Relaxed structures from a DFT study of these cases:
- bis(cyclopentadienyl)dihydridomolybdenum adsorbed on a full inhibitor layer of acetic acid (bound by AcOH + OH* → C2H3O2* + H2O; 5.4 per nm²) on amorphous Al2O3 with 7.2 OH per nm²
- the reaction [C2H3O2]* + MoCp2H2 → H* + [C2H3O2]MoH(C5H5)2* (MoCp2H2 = bis(cyclopentadienyl)dihydridomolybdenum) at a full inhibitor layer of acetic acid (bound by AcOH + OH* → C2H3O2* + H2O; 5.4 per nm²) on amorphous Al2O3 with 7.2 OH per nm²
- the reaction O-H* + MoCp2H2 → O-MoH2(C5H5)* + CpH (MoCp2H2 = bis(cyclopentadienyl)dihydridomolybdenum) at a full inhibitor layer of acetic acid (bound by AcOH + OH* → C2H3O2* + H2O; 5.4 per nm²) on amorphous Al2O3 with 7.2 OH per nm²
- bis(cyclopentadienyl)dihydridomolybdenum adsorbed on a full inhibitor layer of acetic acid (bound by AcOH + OH* → C2H3O2* + H2O; 5.4 per nm²), less one molecule per cell, on amorphous Al2O3 with 7.2 OH per nm²
- the reaction [C2H3O2]* + MoCp2H2 → H* + [C2H3O2]MoH(C5H5)2* (MoCp2H2 = bis(cyclopentadienyl)dihydridomolybdenum) at a full inhibitor layer of acetic acid (bound by AcOH + OH* → C2H3O2* + H2O; 5.4 per nm²), less one molecule per cell, on amorphous Al2O3 with 7.2 OH per nm²
- the reaction O-H* + MoCp2H2 → O-MoH2(C5H5)* + CpH (MoCp2H2 = bis(cyclopentadienyl)dihydridomolybdenum) at a full inhibitor layer of acetic acid (bound by AcOH + OH* → C2H3O2* + H2O; 5.4 per nm²), less one molecule per cell, on amorphous Al2O3 with 7.2 OH per nm²

They can include metastable forms and reference structures, such as a clean host or a free molecule. Learned potentials proposed many of the starting structures, and made any amorphous part.

A slab (Al36C22H38MoO67), relaxed in r2SCAN+rVV10 with the first 52 atoms held:
164
Lattice="10.3634 0 0 -0.0736 10.699 0 0 0 32.5" pbc="T T F"
H 0.559 4.656 6
H 9.607 0.713 6.199
H 5.632 10.403 6.731
O 0.467 5.129 6.829
O 9.748 10.666 6.761
H 9.216 6.821 7.071
O 5.081 10.394 7.52
H 5.85 3.325 7.611
H 1.074 0.032 7.696
O 8.667 6.339 7.703
O 9.895 2.857 7.856
O 7.309 9.059 7.923
O 7.394 1.112 8.008
O 5.21 2.731 8.013
O 2.407 3.369 8.13
Al 9.449 4.684 8.081
Al 1.776 5.05 8.104
O 2.843 6.349 8.106
Al 8.641 10.293 8.097
O 1.708 0.529 8.281
Al 1.059 2.227 8.485
Al 5.694 1.061 8.626
O 7.882 4.029 8.639
O 9.609 8.793 8.656
Al 8.473 2.212 8.85
Al 5.698 9.097 8.78
Al 8.071 7.672 8.858
O 3.776 9.044 9.201
Al 3.864 3.176 9.336
O 0.419 4.942 9.326
O 9.387 0.712 9.424
Al 3.141 7.388 9.432
O 4.031 1.361 9.509
O 6.329 7.542 9.528
Al 2.936 10.63 9.5
O 5.972 10.427 9.972
Al 6.879 4.149 10.114
O 0.801 2.328 10.245
O 5.134 4.168 10.174
Al 10.305 8.272 10.16
O 1.593 7.613 10.329
O 9.011 7.104 10.36
O 7.605 2.534 10.503
O 2.728 4.054 10.619
Al 0.226 0.58 10.739
O 4.096 6.629 10.674
Al 0.954 4.024 10.781
O 1.936 10.629 10.955
O 7.274 5.504 11.122
Al 5.875 6.843 11.183
O 9.971 9.604 11.252
Al 4.009 4.947 11.604
Al 5.923 10.138 11.624
Al 8.879 5.906 11.668
O 10.03 4.535 11.903
Al 8.079 1.911 12.087
Al 2.018 7.355 12.134
O 6.421 8.471 12.129
O 9.742 1.283 12.231
O 6.91 0.665 12.505
O 2.428 5.685 12.533
O 4.466 10.621 12.523
O 5.301 5.927 12.607
Al 2.6 10.48 12.685
O 4.397 3.685 12.935
O 0.399 7.569 12.879
Al 10.081 9.19 12.947
O 2.941 8.611 13.049
O 7.712 3.28 13.15
O 2.353 1.509 13.283
O 8.599 6.001 13.408
O 0.915 10.272 13.565
Al 0.468 1.293 13.701
Al 6.055 3.56 13.702
Al 9.473 4.341 13.777
Al 5.624 0.483 13.89
Al 6.953 8.521 13.858
O 8.753 8.646 14.015
Al 3.54 2.534 14.096
O 0.118 2.924 14.24
Al 2.107 5.379 14.249
Al 5.071 6.124 14.297
O 5.344 2.094 14.444
Al 9.708 6.996 14.501
O 0.41 5.53 14.553
O 5.511 7.799 14.645
Al 3.663 8.301 14.709
O 6.741 10.1 14.65
O 3.419 6.436 14.827
O 2.658 3.845 14.966
O 6.086 4.857 14.974
O 4.137 10.389 15.016
O 9.51 0.887 15.199
O 8.697 4.036 15.509
H 2.04 3.502 15.657
Al 8.091 10.591 15.664
O 3.279 1.531 15.818
O 8.244 6.725 15.81
Al 9.682 2.586 15.881
C 3.761 0.41 16.016
Al 7.489 5.133 16.04
O 0.275 7.866 15.98
H 2.863 8.554 16.032
H 8.172 7.514 16.377
O 7.093 0.98 16.664
O 0.846 2.846 16.798
H -0.036 5.414 16.806
O 8.21 9.247 16.847
H 1.691 5.554 17.05
C 0.689 7.416 17.098
C 0.719 5.946 17.366
C 3.814 10.579 17.392
O 8.644 2.342 17.472
H 3.588 7.133 17.514
H 4.766 10.052 17.46
H 0.793 0.353 17.645
C 7.538 1.761 17.57
H 3.013 9.857 17.568
O 6.748 5.023 17.651
C 1.405 2.407 17.91
O 1.096 8.218 18.007
H 3.821 0.696 18.109
C 8.042 9.347 18.148
H 6.655 7.725 18.246
C 0.896 1.096 18.44
H 5.82 2.635 18.413
H 0.62 5.739 18.425
O 2.298 3.029 18.464
C 3.687 7.02 18.586
C 6.649 2.001 18.74
H 8.304 7.315 18.676
C 7.38 5.008 18.803
C 7.538 8.087 18.775
O 8.293 10.348 18.797
H 10.263 1.241 18.86
O 8.596 5.026 18.904
H 2.801 4.999 18.969
H 6.237 1.054 19.077
H 1.565 0.719 19.21
H 4.651 8.943 19.166
C 3.196 5.932 19.35
H 7.196 2.482 19.545
C 4.212 8.005 19.451
H 5.557 4.486 19.834
H 7.318 8.239 19.829
H 9.725 9.182 19.837
H 2.405 9.372 19.852
C 6.481 5.032 20.007
Mo 1.957 7.772 20.015
H 6.205 6.071 20.199
H 9.62 6.448 20.192
C 10.254 8.594 20.567
C 3.427 6.263 20.724
C 10.239 7.165 20.713
C 4.049 7.553 20.793
H 7.011 4.65 20.877
C 0.772 9.152 21.515
H 3.232 5.615 21.562
H 0.99 10.202 21.629
C 0.804 6.87 21.749
H 4.399 8.065 21.675
H 1.026 5.882 22.119
C 1.363 8.092 22.236
H 2.104 8.189 23.013

A slab (Al36C22H38MoO67), relaxed in r2SCAN+rVV10 with the first 52 atoms held:
164
Lattice="10.3634 0 0 -0.0736 10.699 0 0 0 32.5" pbc="T T F"
H 0.559 4.656 6
H 9.607 0.713 6.199
H 5.632 10.403 6.731
O 0.467 5.129 6.829
O 9.748 10.666 6.761
H 9.216 6.821 7.071
O 5.081 10.394 7.52
H 5.85 3.325 7.611
H 1.074 0.032 7.696
O 8.667 6.339 7.703
O 9.895 2.857 7.856
O 7.309 9.059 7.923
O 7.394 1.112 8.008
O 5.21 2.731 8.013
O 2.407 3.369 8.13
Al 9.449 4.684 8.081
Al 1.776 5.05 8.104
O 2.843 6.349 8.106
Al 8.641 10.293 8.097
O 1.708 0.529 8.281
Al 1.059 2.227 8.485
Al 5.694 1.061 8.626
O 7.882 4.029 8.639
O 9.609 8.793 8.656
Al 8.473 2.212 8.85
Al 5.698 9.097 8.78
Al 8.071 7.672 8.858
O 3.776 9.044 9.201
Al 3.864 3.176 9.336
O 0.419 4.942 9.326
O 9.387 0.712 9.424
Al 3.141 7.388 9.432
O 4.031 1.361 9.509
O 6.329 7.542 9.528
Al 2.936 10.63 9.5
O 5.972 10.427 9.972
Al 6.879 4.149 10.114
O 0.801 2.328 10.245
O 5.134 4.168 10.174
Al 10.305 8.272 10.16
O 1.593 7.613 10.329
O 9.011 7.104 10.36
O 7.605 2.534 10.503
O 2.728 4.054 10.619
Al 0.226 0.58 10.739
O 4.096 6.629 10.674
Al 0.954 4.024 10.781
O 1.936 10.629 10.955
O 7.274 5.504 11.122
Al 5.875 6.843 11.183
O 9.971 9.604 11.252
Al 4.009 4.947 11.604
Al 5.922 10.142 11.628
Al 8.879 5.905 11.666
O 10.028 4.535 11.901
Al 8.08 1.908 12.086
Al 2.019 7.355 12.134
O 6.421 8.473 12.13
O 9.743 1.282 12.231
O 6.911 0.663 12.512
O 2.427 5.684 12.53
O 4.469 10.618 12.54
O 5.298 5.927 12.605
Al 2.6 10.478 12.685
O 4.404 3.677 12.928
O 0.396 7.568 12.872
Al 10.083 9.191 12.946
O 7.718 3.279 13.148
O 2.938 8.609 13.056
O 2.356 1.507 13.282
O 8.596 6.003 13.405
O 0.917 10.272 13.564
Al 0.471 1.293 13.701
Al 6.06 3.556 13.698
Al 9.471 4.338 13.772
Al 5.629 0.478 13.909
Al 6.953 8.52 13.86
O 8.755 8.653 14.016
Al 3.546 2.533 14.094
O 0.121 2.926 14.236
Al 2.106 5.377 14.245
Al 5.071 6.122 14.295
O 5.351 2.094 14.451
O 0.408 5.525 14.541
Al 9.71 6.993 14.488
O 5.51 7.798 14.646
Al 3.663 8.291 14.716
O 6.753 10.097 14.663
O 3.418 6.433 14.821
O 2.663 3.846 14.957
O 6.091 4.856 14.96
O 4.151 10.387 15.05
O 9.526 0.891 15.195
O 8.697 4.036 15.509
H 2.051 3.506 15.656
Al 8.131 10.561 15.658
O 3.271 1.539 15.807
O 8.243 6.728 15.808
Al 9.689 2.59 15.878
O 0.276 7.861 15.94
C 3.722 0.408 16.023
Al 7.486 5.134 16.033
H 2.877 8.539 16.049
H 8.197 7.512 16.384
O 7.133 0.931 16.697
O 0.852 2.87 16.793
H 0 5.397 16.767
O 8.295 9.256 16.868
H 1.713 5.6 17.075
C 0.647 7.423 17.077
C 0.715 5.957 17.352
C 3.659 10.577 17.408
O 8.653 2.348 17.471
H 4.539 9.952 17.538
C 7.56 1.745 17.581
O 6.696 5.012 17.621
H 2.775 9.953 17.562
H 3.557 7.47 17.714
H 0.671 0.501 17.929
C 1.409 2.536 17.942
H 6.026 8.457 17.911
O 0.982 8.24 17.998
H 3.72 0.713 18.108
C 7.916 9.385 18.129
H 7.297 7.353 18.339
H 5.824 2.597 18.406
O 2.333 3.181 18.411
H 0.583 5.752 18.408
C 6.912 8.351 18.539
C 0.857 1.318 18.63
C 6.668 1.993 18.748
C 7.304 5.073 18.785
C 3.59 7.304 18.785
O 8.514 5.178 18.903
O 8.315 10.257 18.874
H 2.884 5.186 18.991
H 6.283 1.044 19.115
H 10.256 1.567 19.073
H 1.541 0.991 19.41
C 3.158 6.127 19.447
H 9.106 7.538 19.408
H 7.203 2.513 19.537
H 4.284 9.282 19.549
H 6.655 8.446 19.59
C 3.931 8.286 19.745
H 5.483 4.485 19.789
H 1.965 9.436 19.895
C 6.379 5.074 19.973
H 6.055 6.104 20.144
Mo 1.686 7.803 20.056
C 9.706 7.661 20.291
H 9.934 9.867 20.453
H 10.081 5.548 20.786
C 3.237 6.399 20.849
C 10.194 8.888 20.816
H 6.907 4.729 20.86
C 10.256 6.59 21.004
C 3.711 7.738 21.04
H 3.029 5.683 21.626
C 0.703 8.574 21.909
C 0.742 7.15 22.01
H 3.908 8.233 21.977
H 1.179 9.282 22.567
H 1.289 6.594 22.753

A slab (Al36C20H36MoO66), relaxed in r2SCAN+rVV10 with the first 52 atoms held:
159
Lattice="10.3634 0 0 -0.0736 10.699 0 0 0 30" pbc="T T F"
H 0.559 4.656 6
H 9.607 0.713 6.199
H 5.632 10.403 6.731
O 0.467 5.129 6.829
O 9.748 10.666 6.761
H 9.216 6.821 7.071
O 5.081 10.394 7.52
H 5.85 3.325 7.611
H 1.074 0.032 7.696
O 8.667 6.339 7.703
O 9.895 2.857 7.856
O 7.309 9.059 7.923
O 7.394 1.112 8.008
O 5.21 2.731 8.013
O 2.407 3.369 8.13
Al 9.449 4.684 8.081
Al 1.776 5.05 8.104
O 2.843 6.349 8.106
Al 8.641 10.293 8.097
O 1.708 0.529 8.281
Al 1.059 2.227 8.485
Al 5.694 1.061 8.626
O 7.882 4.029 8.639
O 9.609 8.793 8.656
Al 8.473 2.212 8.85
Al 5.698 9.097 8.78
Al 8.071 7.672 8.858
O 3.776 9.044 9.201
Al 3.864 3.176 9.336
O 0.419 4.942 9.326
O 9.387 0.712 9.424
Al 3.141 7.388 9.432
O 4.031 1.361 9.509
O 6.329 7.542 9.528
Al 2.936 10.63 9.5
O 5.972 10.427 9.972
Al 6.879 4.149 10.114
O 0.801 2.328 10.245
O 5.134 4.168 10.174
Al 10.305 8.272 10.16
O 1.593 7.613 10.329
O 9.011 7.104 10.36
O 7.605 2.534 10.503
O 2.728 4.054 10.619
Al 0.226 0.58 10.739
O 4.096 6.629 10.674
Al 0.954 4.024 10.781
O 1.936 10.629 10.955
O 7.274 5.504 11.122
Al 5.875 6.843 11.183
O 9.971 9.604 11.252
Al 4.009 4.947 11.604
Al 5.886 10.175 11.636
Al 8.895 5.904 11.681
O 10.04 4.505 11.929
Al 8.069 1.855 12.105
Al 1.973 7.303 12.099
O 6.37 8.498 12.13
O 9.754 1.265 12.292
O 2.433 5.661 12.544
O 4.408 10.601 12.514
O 6.84 0.673 12.568
O 5.274 5.946 12.615
O 0.297 7.47 12.736
Al 2.561 10.402 12.672
O 4.529 3.63 12.796
Al 10.04 9.129 12.922
O 2.878 8.534 13.025
O 2.336 1.44 13.218
O 7.718 3.2 13.217
O 8.569 5.898 13.425
O 0.891 10.177 13.566
Al 3.512 2.575 13.761
Al 6.064 3.457 13.768
Al 9.461 4.283 13.798
Al 0.474 1.172 13.863
Al 6.906 8.575 13.852
O 8.686 8.566 13.928
Al 5.434 0.379 14.017
O 0.182 2.88 14.348
Al 2.106 5.399 14.264
Al 5.088 6.127 14.302
Al 9.661 6.948 14.434
O 5.114 2.039 14.509
O 0.407 5.507 14.595
O 5.493 7.8 14.648
H 1.527 3.325 14.667
O 2.504 3.714 14.698
Al 3.634 8.327 14.679
O 6.68 10.112 14.741
O 3.427 6.423 14.863
O 6.079 4.822 14.979
O 4.015 10.134 14.958
O 9.336 0.889 15.215
O 8.694 3.997 15.521
O 0.45 7.993 15.485
H 3.312 10.597 15.452
O 1.777 0.987 15.729
O 8.357 6.701 15.837
Al 7.964 10.608 15.83
Al 9.594 2.527 15.954
Al 7.517 5.142 16.036
O 2.509 8.489 16.122
H 8.23 7.504 16.384
C 1.32 8.127 16.38
C 1.712 1.703 16.755
O 8.185 9.158 16.884
O 7.056 0.942 16.956
O 0.732 2.49 16.995
H 3.784 1.624 17.26
H 4.436 5.984 17.293
H 5.619 7.287 17.337
O 8.605 2.413 17.549
O 6.985 5.034 17.685
C 2.816 1.651 17.765
C 7.541 1.799 17.781
C 0.989 7.894 17.815
C 5.123 6.527 17.949
H 0.133 7.232 17.92
C 8.568 9.387 18.14
H 2.715 0.724 18.336
H 1.846 7.472 18.334
H 0.759 8.857 18.28
O 9.157 10.407 18.446
H 2.758 2.493 18.452
C 6.129 5.569 18.542
H 0.115 4.031 18.609
H 4.55 7.009 18.738
H 8.302 7.323 18.714
H 5.738 1.954 18.897
C 6.812 2.035 19.054
C 8.177 8.327 19.122
C 0.314 4.708 19.423
H 2.566 4.902 19.403
H 7.115 8.449 19.357
H 7.068 3.001 19.482
H 0.126 1.722 19.574
H 7.109 1.236 19.741
O 6.153 5.297 19.722
C 1.614 5.147 19.848
H 8.754 8.427 20.037
H 8.618 5.201 20.195
C 9.69 5.318 20.267
C 0.325 1.865 20.624
H 2.57 1.707 20.79
C 1.414 6.038 20.941
C 0.025 6.142 21.192
C 1.612 1.864 21.257
H 8.624 2.084 21.497
Mo 0.642 3.907 21.479
H 2.193 6.529 21.502
C 9.692 2.051 21.638
H 9.938 6.722 21.981
H 1.934 4.324 22.472
C 1.394 2.039 22.653
C 0.003 2.149 22.883
H 10.272 4.497 22.872
H 2.162 2.097 23.406
H 9.899 2.308 23.841

A slab (Al36C20H36MoO66), relaxed in r2SCAN+rVV10 with the first 52 atoms held:
159
Lattice="10.3634 0 0 -0.0736 10.699 0 0 0 30" pbc="T T F"
H 0.559 4.656 6
H 9.607 0.713 6.199
H 5.632 10.403 6.731
O 0.467 5.129 6.829
O 9.748 10.666 6.761
H 9.216 6.821 7.071
O 5.081 10.394 7.52
H 5.85 3.325 7.611
H 1.074 0.032 7.696
O 8.667 6.339 7.703
O 9.895 2.857 7.856
O 7.309 9.059 7.923
O 7.394 1.112 8.008
O 5.21 2.731 8.013
O 2.407 3.369 8.13
Al 9.449 4.684 8.081
Al 1.776 5.05 8.104
O 2.843 6.349 8.106
Al 8.641 10.293 8.097
O 1.708 0.529 8.281
Al 1.059 2.227 8.485
Al 5.694 1.061 8.626
O 7.882 4.029 8.639
O 9.609 8.793 8.656
Al 8.473 2.212 8.85
Al 5.698 9.097 8.78
Al 8.071 7.672 8.858
O 3.776 9.044 9.201
Al 3.864 3.176 9.336
O 0.419 4.942 9.326
O 9.387 0.712 9.424
Al 3.141 7.388 9.432
O 4.031 1.361 9.509
O 6.329 7.542 9.528
Al 2.936 10.63 9.5
O 5.972 10.427 9.972
Al 6.879 4.149 10.114
O 0.801 2.328 10.245
O 5.134 4.168 10.174
Al 10.305 8.272 10.16
O 1.593 7.613 10.329
O 9.011 7.104 10.36
O 7.605 2.534 10.503
O 2.728 4.054 10.619
Al 0.226 0.58 10.739
O 4.096 6.629 10.674
Al 0.954 4.024 10.781
O 1.936 10.629 10.955
O 7.274 5.504 11.122
Al 5.875 6.843 11.183
O 9.971 9.604 11.252
Al 4.009 4.947 11.604
Al 5.891 10.163 11.632
Al 8.894 5.911 11.692
O 10.038 4.504 11.931
Al 8.062 1.855 12.097
Al 1.966 7.294 12.1
O 6.37 8.488 12.133
O 9.751 1.271 12.286
O 4.4 10.581 12.494
O 6.831 0.677 12.552
O 2.435 5.659 12.553
O 5.274 5.954 12.629
O 0.279 7.453 12.715
Al 2.558 10.389 12.667
O 4.536 3.637 12.795
Al 10.037 9.119 12.918
O 2.864 8.521 13.038
O 2.342 1.432 13.211
O 7.713 3.197 13.206
O 8.56 5.886 13.443
O 0.889 10.173 13.555
Al 0.48 1.172 13.831
Al 3.509 2.582 13.752
Al 6.067 3.453 13.777
Al 9.475 4.267 13.794
Al 6.902 8.556 13.857
O 8.68 8.565 13.917
Al 5.399 0.376 13.99
O 0.234 2.878 14.339
Al 2.11 5.397 14.277
Al 5.097 6.12 14.325
Al 9.662 6.943 14.437
O 5.102 2.031 14.491
H 1.528 3.321 14.646
O 0.404 5.494 14.589
O 2.517 3.716 14.696
O 5.491 7.798 14.671
Al 3.617 8.313 14.698
O 6.654 10.116 14.699
O 3.431 6.419 14.884
O 6.103 4.817 15.008
O 3.995 10.13 14.953
O 9.391 0.899 15.19
O 0.488 7.986 15.418
H 3.277 10.612 15.417
O 8.702 3.909 15.497
Al 7.999 0.024 15.724
O 1.846 0.967 15.744
O 8.367 6.696 15.832
Al 9.683 2.52 15.973
Al 7.583 5.098 16.025
O 2.503 8.487 16.172
C 1.276 8.214 16.373
O 6.983 1.213 16.675
C 1.807 1.712 16.75
H 8.554 7.102 16.697
O 0.814 2.481 17.004
O 8.213 9.512 16.966
H 5.606 9.811 16.963
H 3.703 1.006 17.466
O 8.692 2.271 17.601
H 3.406 2.758 17.637
C 2.957 1.763 17.703
C 7.513 1.849 17.652
O 7.08 4.982 17.732
H 2.775 6.009 17.658
C 7.398 8.806 17.72
C 0.772 8.183 17.771
H 5.356 8.235 17.753
C 5.934 9.161 17.768
H 0.199 7.267 17.936
H 0.065 9.005 17.902
O 9.242 5.244 18.179
O 7.821 7.863 18.371
C 2.894 5.396 18.539
H 1.58 8.236 18.495
H 5.903 2.801 18.615
C 8.093 5.136 18.576
H 2.603 1.654 18.728
H 5.117 5.248 18.742
H 5.733 9.64 18.729
C 6.677 2.071 18.863
H 6.174 1.146 19.142
H 0.798 4.899 19.099
C 4.14 4.99 19.12
C 1.854 4.789 19.29
H 3.55 8.926 19.392
H 7.277 2.45 19.685
C 7.751 5.193 20.035
H 5.722 7.405 19.981
C 3.859 4.138 20.241
H 6.729 4.888 20.246
C 2.441 4.028 20.328
H 7.889 6.229 20.349
C 3.731 8.392 20.312
H 8.461 4.585 20.595
H 1.498 6.731 20.568
C 4.878 7.59 20.629
Mo 3.103 6.231 20.658
H 4.573 3.632 20.873
H 1.901 3.466 21.073
C 2.902 8.412 21.467
H 1.953 8.915 21.551
C 4.739 7.115 21.974
H 2.405 5.61 22.056
H 5.448 6.518 22.524
C 3.515 7.635 22.478
H 3.111 7.452 23.459

A slab (Al36C20H36MoO66), relaxed in r2SCAN+rVV10 with the first 52 atoms held:
159
Lattice="10.3634 0 0 -0.0736 10.699 0 0 0 30" pbc="T T F"
H 0.559 4.656 6
H 9.607 0.713 6.199
H 5.632 10.403 6.731
O 0.467 5.129 6.829
O 9.748 10.666 6.761
H 9.216 6.821 7.071
O 5.081 10.394 7.52
H 5.85 3.325 7.611
H 1.074 0.032 7.696
O 8.667 6.339 7.703
O 9.895 2.857 7.856
O 7.309 9.059 7.923
O 7.394 1.112 8.008
O 5.21 2.731 8.013
O 2.407 3.369 8.13
Al 9.449 4.684 8.081
Al 1.776 5.05 8.104
O 2.843 6.349 8.106
Al 8.641 10.293 8.097
O 1.708 0.529 8.281
Al 1.059 2.227 8.485
Al 5.694 1.061 8.626
O 7.882 4.029 8.639
O 9.609 8.793 8.656
Al 8.473 2.212 8.85
Al 5.698 9.097 8.78
Al 8.071 7.672 8.858
O 3.776 9.044 9.201
Al 3.864 3.176 9.336
O 0.419 4.942 9.326
O 9.387 0.712 9.424
Al 3.141 7.388 9.432
O 4.031 1.361 9.509
O 6.329 7.542 9.528
Al 2.936 10.63 9.5
O 5.972 10.427 9.972
Al 6.879 4.149 10.114
O 0.801 2.328 10.245
O 5.134 4.168 10.174
Al 10.305 8.272 10.16
O 1.593 7.613 10.329
O 9.011 7.104 10.36
O 7.605 2.534 10.503
O 2.728 4.054 10.619
Al 0.226 0.58 10.739
O 4.096 6.629 10.674
Al 0.954 4.024 10.781
O 1.936 10.629 10.955
O 7.274 5.504 11.122
Al 5.875 6.843 11.183
O 9.971 9.604 11.252
Al 4.009 4.947 11.604
Al 5.891 10.169 11.638
Al 8.895 5.905 11.674
O 10.04 4.506 11.927
Al 8.07 1.853 12.106
Al 1.968 7.301 12.099
O 6.369 8.484 12.126
O 9.758 1.27 12.292
O 2.43 5.66 12.547
O 4.411 10.588 12.517
O 6.842 0.669 12.57
O 5.274 5.946 12.623
O 0.283 7.469 12.716
Al 2.562 10.402 12.674
O 4.524 3.641 12.817
Al 10.043 9.137 12.916
O 2.869 8.529 13.032
O 2.349 1.436 13.239
O 7.711 3.203 13.209
O 8.56 5.903 13.415
O 0.892 10.183 13.559
Al 3.515 2.579 13.785
Al 6.067 3.458 13.783
Al 9.467 4.285 13.787
Al 6.899 8.533 13.848
Al 0.478 1.177 13.877
O 8.685 8.59 13.919
Al 5.435 0.368 14.019
Al 2.097 5.392 14.265
Al 5.071 6.113 14.314
O 0.183 2.886 14.356
Al 9.656 6.957 14.404
O 5.123 2.032 14.513
O 0.396 5.513 14.584
H 1.523 3.319 14.696
O 2.5 3.714 14.719
O 5.474 7.786 14.653
Al 3.626 8.32 14.684
O 6.671 10.071 14.721
O 3.411 6.415 14.879
O 6.076 4.823 15.013
O 4.011 10.13 14.966
O 9.313 0.903 15.179
O 0.48 7.998 15.399
H 3.299 10.592 15.446
O 8.687 4.008 15.488
O 1.691 0.945 15.736
O 8.287 6.766 15.768
Al 7.988 10.558 15.763
Al 9.551 2.534 15.949
Al 7.545 5.169 16.018
O 2.5 8.495 16.14
C 1.292 8.149 16.343
H 8.254 7.504 16.407
C 1.542 1.534 16.834
O 7.022 0.839 16.883
O 8.302 9.204 16.918
O 0.626 2.402 17.047
O 8.436 2.433 17.5
H 2.481 5.301 17.491
H 3.133 0.416 17.747
C 7.442 1.708 17.717
O 7.007 5.063 17.725
C 0.874 7.94 17.75
H 10.285 7.424 17.801
C 2.463 1.243 17.977
C 8.698 9.564 18.136
H 3.04 2.142 18.204
H 0.816 8.912 18.246
O 9.143 5.383 18.271
H 1.625 7.359 18.29
H 3.686 8.36 18.327
O 9.314 10.596 18.333
H 4.906 4.623 18.441
C 2.685 4.884 18.466
C 7.993 5.142 18.602
H 5.917 2.64 18.831
H 1.864 1.019 18.86
H 8.421 7.6 18.946
C 6.665 1.858 18.981
C 3.972 4.504 18.969
H 5.768 6.815 19.046
H 6.143 0.932 19.214
C 8.285 8.639 19.237
C 3.947 8.073 19.334
C 1.721 4.543 19.446
H 0.66 4.711 19.35
H 7.22 8.793 19.434
C 5.061 7.261 19.726
H 7.32 2.155 19.795
C 7.621 4.963 20.048
H 8.851 8.855 20.14
H 6.579 4.694 20.193
C 3.794 3.935 20.275
Mo 3.231 6.126 20.313
H 1.655 6.715 20.386
H 8.278 4.21 20.483
C 3.276 8.463 20.521
C 2.395 3.971 20.552
H 7.83 5.9 20.569
H 2.381 9.063 20.57
H 4.551 3.499 20.908
C 5.069 7.153 21.157
H 1.93 3.628 21.461
C 3.953 7.902 21.631
H 5.799 6.654 21.771
H 2.741 5.883 21.904
H 3.663 8.011 22.663

A slab (Al36C10H24O66), relaxed in r2SCAN+rVV10 with the first 52 atoms held:
136
Lattice="10.3634 0 0 -0.0736 10.699 0 0 0 27.5" pbc="T T F"
H 0.559 4.656 6
H 9.607 0.713 6.199
H 5.632 10.403 6.731
O 0.467 5.129 6.829
O 9.748 10.666 6.761
H 9.216 6.821 7.071
O 5.081 10.394 7.52
H 5.85 3.325 7.611
H 1.074 0.032 7.696
O 8.667 6.339 7.703
O 9.895 2.857 7.856
O 7.309 9.059 7.923
O 7.394 1.112 8.008
O 5.21 2.731 8.013
O 2.407 3.369 8.13
Al 9.449 4.684 8.081
Al 1.776 5.05 8.104
O 2.843 6.349 8.106
Al 8.641 10.293 8.097
O 1.708 0.529 8.281
Al 1.059 2.227 8.485
Al 5.694 1.061 8.626
O 7.882 4.029 8.639
O 9.609 8.793 8.656
Al 8.473 2.212 8.85
Al 5.698 9.097 8.78
Al 8.071 7.672 8.858
O 3.776 9.044 9.201
Al 3.864 3.176 9.336
O 0.419 4.942 9.326
O 9.387 0.712 9.424
Al 3.141 7.388 9.432
O 4.031 1.361 9.509
O 6.329 7.542 9.528
Al 2.936 10.63 9.5
O 5.972 10.427 9.972
Al 6.879 4.149 10.114
O 0.801 2.328 10.245
O 5.134 4.168 10.174
Al 10.305 8.272 10.16
O 1.593 7.613 10.329
O 9.011 7.104 10.36
O 7.605 2.534 10.503
O 2.728 4.054 10.619
Al 0.226 0.58 10.739
O 4.096 6.629 10.674
Al 0.954 4.024 10.781
O 1.936 10.629 10.955
O 7.274 5.504 11.122
Al 5.875 6.843 11.183
O 9.971 9.604 11.252
Al 4.009 4.947 11.604
Al 5.891 10.172 11.639
Al 8.894 5.906 11.676
O 10.04 4.51 11.927
Al 8.073 1.852 12.104
Al 1.974 7.305 12.101
O 6.374 8.491 12.13
O 9.76 1.27 12.287
O 2.431 5.661 12.543
O 4.415 10.592 12.526
O 6.85 0.665 12.575
O 5.27 5.947 12.617
O 0.294 7.473 12.732
Al 2.563 10.402 12.673
O 4.531 3.627 12.796
Al 10.045 9.135 12.921
O 2.875 8.533 13.036
O 2.348 1.438 13.225
O 7.723 3.202 13.208
O 8.565 5.907 13.42
O 0.893 10.186 13.56
Al 3.521 2.574 13.77
Al 6.07 3.455 13.762
Al 9.465 4.288 13.789
Al 0.477 1.181 13.861
Al 6.903 8.551 13.853
O 8.688 8.585 13.932
Al 5.443 0.367 14.03
O 0.191 2.893 14.34
Al 2.105 5.392 14.261
Al 5.079 6.119 14.307
Al 9.656 6.953 14.424
O 5.128 2.033 14.51
O 0.406 5.515 14.59
H 1.531 3.323 14.669
O 2.509 3.713 14.701
O 5.485 7.792 14.652
Al 3.634 8.325 14.692
O 6.687 10.086 14.747
O 3.419 6.42 14.868
O 6.084 4.817 14.968
O 4.02 10.129 14.981
O 9.331 0.914 15.172
H 3.299 10.597 15.443
O 8.694 4.007 15.506
O 0.453 8.006 15.45
O 1.749 0.988 15.735
O 8.323 6.722 15.811
Al 8.028 10.552 15.779
Al 9.59 2.54 15.945
Al 7.517 5.148 16.021
O 2.497 8.469 16.141
C 1.334 8.002 16.344
H 8.271 7.475 16.432
C 1.646 1.656 16.789
O 8.377 9.187 16.904
O 7.104 0.807 16.976
O 0.697 2.484 17.009
O 8.526 2.427 17.509
H 3.511 0.912 17.565
O 6.749 5.091 17.622
C 7.517 1.733 17.749
H 0.118 6.879 17.715
C 1.046 7.444 17.7
C 2.663 1.517 17.88
H 1.878 6.805 18
C 8.91 9.541 18.073
H 2.994 2.509 18.19
O 9.653 10.5 18.179
H 0.999 8.269 18.414
H 2.173 1.051 18.738
H 5.844 2.591 18.686
C 7.467 5.338 18.698
O 8.678 5.483 18.672
C 6.716 2.001 18.98
H 8.752 7.654 19.084
C 8.479 8.7 19.235
H 7.39 8.739 19.31
H 6.359 1.066 19.408
H 7.303 2.566 19.699
H 6.136 6.435 19.928
H 5.889 4.705 20.017
C 6.656 5.475 19.958
H 8.928 9.072 20.152
H 7.302 5.447 20.831
